Relaxed structures: P63/mmc Tm(0001) on Fd-3m LaMg2(111)

3 cells of Tm(0001) on 1 of LaMg2(111), with [01-10] along [10-1]; the film is strained by +0.8% and +0.8% in the plane and −0.6% along its normal. The learned potential PET-MAD placed the film on the substrate, for up to three pairs of terminations. DFT then relaxed up to 6 Å on each side of the interface, with the rest of the substrate held and the rest of the film rigid, and the same atoms of each slab alone.

The interface (La6Mg12Tm15), relaxed in r2SCAN+rVV10:
33
Lattice="6.1934 0 0 -3.0967 5.3637 0 0 0 40.32" pbc="T T F"
La 3.088 5.355 6.7
Mg -0.007 3.571 7.024
La 3.099 1.789 7.795
Mg 0.001 1.787 9.637
Mg -1.55 4.466 9.642
Mg 1.547 4.468 9.637
La 3.097 1.788 11.521
Mg 0 0 12.153
La 0 3.576 12.785
Mg 1.548 0.894 14.682
Mg 4.645 0.894 14.682
Mg 3.097 3.576 14.682
La 0 3.575 16.451
Mg 3.102 1.786 17.199
La 0.004 0.002 17.978
Mg -1.532 2.702 19.686
Mg 1.532 2.684 19.685
Mg 0.013 5.347 19.685
Tm -3.09 5.363 21.897
Tm 3.101 1.796 22.405
Tm 0.01 3.582 22.427
Tm 1.008 1.734 24.996
Tm 4.099 3.614 24.991
Tm 1.087 5.357 24.993
Tm 3.1 1.782 27.706
Tm 0.003 3.57 27.706
Tm 3.1 5.357 27.706
Tm 1.032 1.774 30.587
Tm 4.129 3.562 30.587
Tm 1.032 5.35 30.587
Tm 3.099 1.768 33.353
Tm 0.002 3.556 33.353
Tm 3.099 5.344 33.353

The strained slab of P63/mmc Tm(0001) alone (Tm15), relaxed in r2SCAN+rVV10:
15
Lattice="6.1934 0 0 -3.0967 5.3637 0 0 0 25.6" pbc="T T F"
Tm 3.098 1.771 7.382
Tm 0.001 3.559 7.382
Tm 3.098 5.347 7.379
Tm 1.042 1.787 10.065
Tm -2.054 3.575 10.065
Tm 1.043 5.363 10.065
Tm 0.012 0.002 12.812
Tm 3.109 1.79 12.812
Tm 0.012 3.578 12.812
Tm 1.041 1.782 15.693
Tm -2.056 3.57 15.693
Tm 1.041 5.358 15.693
Tm 3.108 1.776 18.459
Tm 0.011 3.564 18.459
Tm -3.086 5.352 18.459

The interface (La6Mg12Tm15), relaxed in r2SCAN+rVV10:
33
Lattice="6.1934 0 0 -3.0967 5.3637 0 0 0 40.32" pbc="T T F"
Mg 1.529 2.679 6.806
Mg 4.638 2.681 6.808
Mg -0.012 5.352 6.81
La 3.082 5.359 8.598
Mg -0.005 3.571 9.254
La 3.091 1.791 9.806
Mg 0 1.788 11.729
Mg -1.548 4.47 11.729
Mg 1.548 4.47 11.729
La 3.097 1.788 13.626
Mg 0 0 14.258
La -0.011 3.584 14.911
Mg 1.557 0.925 16.782
Mg 4.615 0.905 16.782
Mg 3.099 3.559 16.784
La -0.003 3.58 18.973
Mg 3.093 1.798 19.469
La -0.002 0.015 19.642
Tm 2.134 0.027 22.204
Tm 5.097 1.858 22.201
Tm 2.032 3.512 22.202
Tm 6.187 0.009 24.829
Tm 3.089 1.797 24.926
Tm -0.005 3.585 24.922
Tm 2.059 0.007 27.626
Tm 5.155 1.795 27.626
Tm 2.059 3.583 27.626
Tm 6.184 0 30.507
Tm 3.088 1.788 30.507
Tm -0.009 3.576 30.507
Tm 5.154 1.782 33.273
Tm 2.058 3.57 33.273
Tm -1.039 5.358 33.273
